Relaxed structures from a DFT study of CHNH adsorbed on Si-terminated Mo5Si3(110)

They can include metastable forms and reference structures, such as a clean host or a free molecule. Learned potentials proposed many of the starting structures, and made any amorphous part.

A slab (CH2Mo30NSi24), relaxed in rev-vdW-DF2 with the first 21 atoms held:
58
Lattice="10.0396 0 0 -0.743 10.012 0 0 0 22.5" pbc="T T F"
Si 9.141 0.834 6
Si 7.344 2.503 6
Si 5.547 4.172 6
Si 3.75 5.84 6
Si 1.953 7.509 6
Si 0.156 9.178 6
Mo 6.842 0.161 7.01
Mo 1.4 1.508 7.01
Mo 3.248 3.498 7.01
Mo 7.846 4.845 7.01
Mo -0.346 6.835 7.01
Mo 4.251 8.183 7.01
Si 4.121 0.834 7.129
Si 0.527 4.172 7.129
Si 6.973 7.509 7.129
Mo 8.93 2.409 8.058
Mo 5.758 2.597 8.058
Mo 5.335 5.746 8.058
Mo 2.164 5.935 8.058
Mo 1.741 9.083 8.058
Mo 8.61 9.272 8.058
Mo 5.017 0.001 9.414
Si 0.78 0.825 9.368
Si 7.487 0.818 9.371
Mo 1.415 3.33 9.445
Si 3.86 4.161 9.396
Si 7.234 4.175 9.372
Mo -0.346 4.987 9.416
Mo 7.863 6.688 9.424
Si 0.287 7.514 9.386
Si 3.626 7.504 9.382
Mo 6.094 8.316 9.42
Mo 3.249 1.637 9.523
Mo 5.748 2.578 10.683
Mo 5.337 5.738 10.719
Mo 2.171 5.924 10.739
Mo 8.611 9.272 10.722
Mo 8.95 2.398 10.753
Mo 1.774 9.129 10.752
Mo 6.852 0.127 11.714
Mo 7.861 4.859 11.719
Mo -0.346 6.83 11.731
Mo 4.28 8.16 11.737
Mo 1.296 1.52 11.812
Si 0.475 4.229 11.784
Si 6.981 7.498 11.827
Si 4.26 0.713 11.928
Mo 3.224 3.451 11.866
Si 7.305 2.497 12.729
Si 5.58 4.189 12.725
Si 9.077 0.801 12.824
Si 3.749 5.836 12.789
Si 1.96 7.524 12.759
Si 0.142 9.15 12.761
C 3.745 1.821 13.387
N 2.418 2.163 13.469
H 4.399 2.006 14.251
H 2.08 2.583 14.341

A slab (CH2Mo30NSi24), relaxed in rev-vdW-DF2 with the first 21 atoms held:
58
Lattice="10.0396 0 0 -0.743 10.012 0 0 0 22.5" pbc="T T F"
Si 9.141 0.834 6
Si 7.344 2.503 6
Si 5.547 4.172 6
Si 3.75 5.84 6
Si 1.953 7.509 6
Si 0.156 9.178 6
Mo 6.842 0.161 7.01
Mo 1.4 1.508 7.01
Mo 3.248 3.498 7.01
Mo 7.846 4.845 7.01
Mo -0.346 6.835 7.01
Mo 4.251 8.183 7.01
Si 4.121 0.834 7.129
Si 0.527 4.172 7.129
Si 6.973 7.509 7.129
Mo 8.93 2.409 8.058
Mo 5.758 2.597 8.058
Mo 5.335 5.746 8.058
Mo 2.164 5.935 8.058
Mo 1.741 9.083 8.058
Mo 8.61 9.272 8.058
Mo 5 0.018 9.431
Si 0.781 0.828 9.38
Si 7.459 0.845 9.39
Mo 3.24 1.652 9.432
Mo 1.404 3.354 9.421
Si 3.884 4.161 9.393
Si 7.228 4.18 9.434
Mo -0.353 4.993 9.411
Mo 7.86 6.695 9.413
Si 0.283 7.506 9.379
Si 3.611 7.519 9.381
Mo 6.092 8.327 9.418
Mo 8.965 2.406 10.73
Mo 5.332 5.791 10.722
Mo 2.135 5.91 10.734
Mo 1.744 9.089 10.732
Mo 8.592 9.242 10.723
Mo 5.761 2.593 10.824
Mo 6.803 0.036 11.73
Mo 1.414 1.52 11.739
Mo 3.119 3.441 11.737
Mo -0.39 6.791 11.732
Mo 4.262 8.203 11.739
Si 4.113 0.821 11.823
Si 0.491 4.179 11.814
Si 6.983 7.492 11.811
Mo 7.896 4.904 11.899
Si 9.148 0.76 12.736
Si 7.367 2.311 12.747
Si 5.353 4.194 12.689
Si 3.683 5.846 12.745
Si 1.93 7.507 12.759
Si 0.15 9.154 12.757
C 7.755 3.752 13.84
N 6.696 4.676 13.809
H 6.701 5.495 14.425
H 8.542 3.874 14.587

A slab (CH2Mo30NSi24), relaxed in rev-vdW-DF2 with the first 21 atoms held:
58
Lattice="10.0396 0 0 -0.743 10.012 0 0 0 22.5" pbc="T T F"
Si 9.141 0.834 6
Si 7.344 2.503 6
Si 5.547 4.172 6
Si 3.75 5.84 6
Si 1.953 7.509 6
Si 0.156 9.178 6
Mo 6.842 0.161 7.01
Mo 1.4 1.508 7.01
Mo 3.248 3.498 7.01
Mo 7.846 4.845 7.01
Mo -0.346 6.835 7.01
Mo 4.251 8.183 7.01
Si 4.121 0.834 7.129
Si 0.527 4.172 7.129
Si 6.973 7.509 7.129
Mo 8.93 2.409 8.058
Mo 5.758 2.597 8.058
Mo 5.335 5.746 8.058
Mo 2.164 5.935 8.058
Mo 1.741 9.083 8.058
Mo 8.61 9.272 8.058
Si 0.787 0.842 9.369
Si 7.453 0.821 9.411
Mo 3.249 1.648 9.417
Mo 1.419 3.353 9.425
Si 3.881 4.177 9.388
Si 7.221 4.166 9.384
Mo -0.35 4.98 9.421
Mo 7.868 6.675 9.402
Si 0.296 7.497 9.37
Si 3.631 7.504 9.368
Mo 6.103 8.312 9.521
Mo 4.266 10.007 9.453
Mo 8.939 2.411 10.714
Mo 5.756 2.588 10.734
Mo 2.158 5.939 10.713
Mo 8.616 9.256 10.69
Mo 5.369 5.798 10.754
Mo 1.752 9.084 10.754
Mo 1.428 1.528 11.718
Mo 3.252 3.498 11.739
Mo 7.864 4.835 11.74
Mo -0.346 6.811 11.716
Si 4.077 0.883 11.792
Si 0.535 4.168 11.829
Mo 4.144 8.181 11.819
Mo 6.872 0.115 11.874
Si 7.111 7.405 11.898
Si 9.2 0.88 12.729
Si 0.125 9.18 12.744
Si 7.34 2.498 12.773
Si 5.555 4.188 12.759
Si 3.733 5.818 12.756
Si 1.882 7.485 12.815
N 6.578 8.442 13.354
C 5.242 8.774 13.482
H 7.239 8.651 14.117
H 4.936 9.172 14.459

A slab (CH2Mo30NSi24), relaxed in rev-vdW-DF2 with the first 21 atoms held:
58
Lattice="10.0396 0 0 -0.743 10.012 0 0 0 22.5" pbc="T T F"
Si 9.141 0.834 6
Si 7.344 2.503 6
Si 5.547 4.172 6
Si 3.75 5.84 6
Si 1.953 7.509 6
Si 0.156 9.178 6
Mo 6.842 0.161 7.01
Mo 1.4 1.508 7.01
Mo 3.248 3.498 7.01
Mo 7.846 4.845 7.01
Mo -0.346 6.835 7.01
Mo 4.251 8.183 7.01
Si 4.121 0.834 7.129
Si 0.527 4.172 7.129
Si 6.973 7.509 7.129
Mo 8.93 2.409 8.058
Mo 5.758 2.597 8.058
Mo 5.335 5.746 8.058
Mo 2.164 5.935 8.058
Mo 1.741 9.083 8.058
Mo 8.61 9.272 8.058
Mo 5.002 0.013 9.42
Si 0.779 0.839 9.391
Si 7.473 0.835 9.38
Mo 3.228 1.657 9.44
Mo 1.413 3.342 9.441
Si 3.864 4.161 9.388
Si 7.218 4.166 9.38
Mo -0.357 4.99 9.42
Mo 7.853 6.687 9.428
Si 0.28 7.515 9.38
Si 3.62 7.506 9.38
Mo 6.087 8.326 9.428
Mo 5.72 2.592 10.738
Mo 5.332 5.742 10.719
Mo 2.162 5.896 10.738
Mo 8.602 9.264 10.718
Mo 8.976 2.401 10.755
Mo 1.73 9.129 10.755
Mo 6.819 0.144 11.724
Mo 7.853 4.847 11.729
Mo -0.362 6.812 11.724
Mo 4.253 8.19 11.728
Si 4.154 0.807 11.799
Si 0.498 4.203 11.8
Si 6.966 7.503 11.835
Mo 1.367 1.472 11.918
Mo 3.256 3.506 11.912
Si 7.336 2.498 12.736
Si 1.948 7.502 12.734
Si 9.074 0.781 12.794
Si 5.587 4.188 12.783
Si 3.762 5.882 12.783
Si 0.107 9.107 12.794
N 1.853 1.995 13.941
C 2.732 2.945 13.916
H 1.499 1.614 14.826
H 3.107 3.35 14.874
